Relaxed crystal structures

ZnAl2GeN4 (I-42m), relaxed in HSEsol:
{"group": "I-42m", "cell": {"a": 4.435, "c": 8.669}, "sites": [["Zn", "2a", 0, 0, 0], ["Al", "4d", 0, 0.5, 0.25], ["Ge", "2b", 0, 0, 0.5], ["N", "8i", 0.2332, 0.2332, 0.3698]]}
